Relaxed structures: In0.4375Ga0.5625Sb/In0.125Al0.875Sb on In0.25Al0.75Sb(001)

Each layer is strained to the substrate's lattice, and an alloy is one quasirandom cell.

A superlattice of the two layers (Al20Ga14In14Sb48), relaxed in r2SCAN:
96
Lattice="8.8459 0 0 0 8.8459 0 0 0 37.4634" pbc="T T T"
In 8.835 4.462 0.845
In 8.836 8.805 0.846
Ga 4.427 4.456 0.854
Ga 4.428 8.81 0.865
Sb 2.307 4.521 2.411
Sb 2.294 8.741 2.434
Sb 6.548 -0.001 2.478
Sb 6.532 4.424 2.453
In 2.249 2.221 4.003
Ga 6.575 2.229 3.974
Ga 2.26 6.615 3.998
Ga 6.587 6.619 3.968
Sb 8.837 6.555 5.415
Sb 8.728 2.298 5.516
Sb 4.433 6.632 5.538
Sb 4.524 2.209 5.64
Ga 4.454 4.453 7.071
Ga 8.801 4.461 7.055
Ga 4.463 8.811 7.074
In 8.804 8.816 7.079
Sb 2.215 4.426 8.506
Sb 2.316 0.003 8.594
Sb 6.615 4.52 8.622
Sb 6.526 8.747 8.711
In 2.281 2.238 10.261
In 6.577 2.233 10.265
In 2.265 6.613 10.259
Ga 6.568 6.611 10.255
Sb 8.736 6.633 11.746
Sb 0.005 2.211 11.863
Sb 4.524 6.619 11.95
Sb 4.432 2.22 12.065
Ga 4.464 4.455 13.506
In 8.804 4.461 13.495
Ga 4.466 8.809 13.514
In 8.806 8.805 13.496
Sb 2.31 4.524 15.017
Sb 2.301 8.739 15.038
Sb 6.533 4.425 15.151
Sb 6.548 8.844 15.173
In 2.257 2.221 16.609
Ga 2.267 6.618 16.612
Ga 6.571 2.226 16.663
Ga 6.584 6.621 16.66
Sb 0.024 6.555 18.055
Sb 8.761 2.296 18.157
Sb 4.401 6.632 18.209
Sb 4.492 2.21 18.311
Al 0.006 4.458 19.71
In 0.01 8.816 19.712
Al 4.417 4.453 19.766
Al 4.416 8.814 19.765
Sb 6.649 4.533 21.233
Sb 2.199 4.427 21.287
Sb 6.565 8.74 21.31
Sb 2.282 0 21.364
Al 2.219 2.229 22.848
In 6.632 2.231 22.841
Al 2.218 6.62 22.854
Al 6.63 6.618 22.885
Sb 0.084 2.212 24.445
Sb 0.009 6.635 24.387
Sb 4.416 6.624 24.398
Sb 4.342 2.22 24.455
Al 0.016 4.435 25.931
Al 4.411 4.434 25.932
Al 0.015 8.834 25.933
Al 4.411 8.834 25.934
Sb 6.638 0.001 27.448
Sb 6.629 4.423 27.428
Sb 2.221 4.432 27.45
Sb 2.211 8.839 27.47
Al 2.223 2.224 28.969
Al 6.627 2.224 28.966
Al 2.223 6.624 28.966
Al 6.626 6.623 28.963
Sb 0.012 6.553 30.447
Sb 4.423 2.212 30.506
Sb 0.005 2.295 30.464
Sb 4.414 6.634 30.491
Al 4.411 4.432 32.018
Al 4.407 8.838 32.017
Al 0.023 4.433 32.062
In 0.024 8.838 32.068
Sb 6.616 4.495 33.517
Sb 2.244 4.421 33.605
Sb 6.528 8.773 33.595
Sb 2.328 0.005 33.682
Al 6.582 6.616 35.131
Al 2.277 2.229 35.174
In 6.582 2.23 35.176
Al 2.269 6.62 35.161
Sb 8.832 6.634 36.547
Sb 0.093 2.211 36.669
Sb 4.444 6.622 36.756
Sb 4.344 2.219 36.872
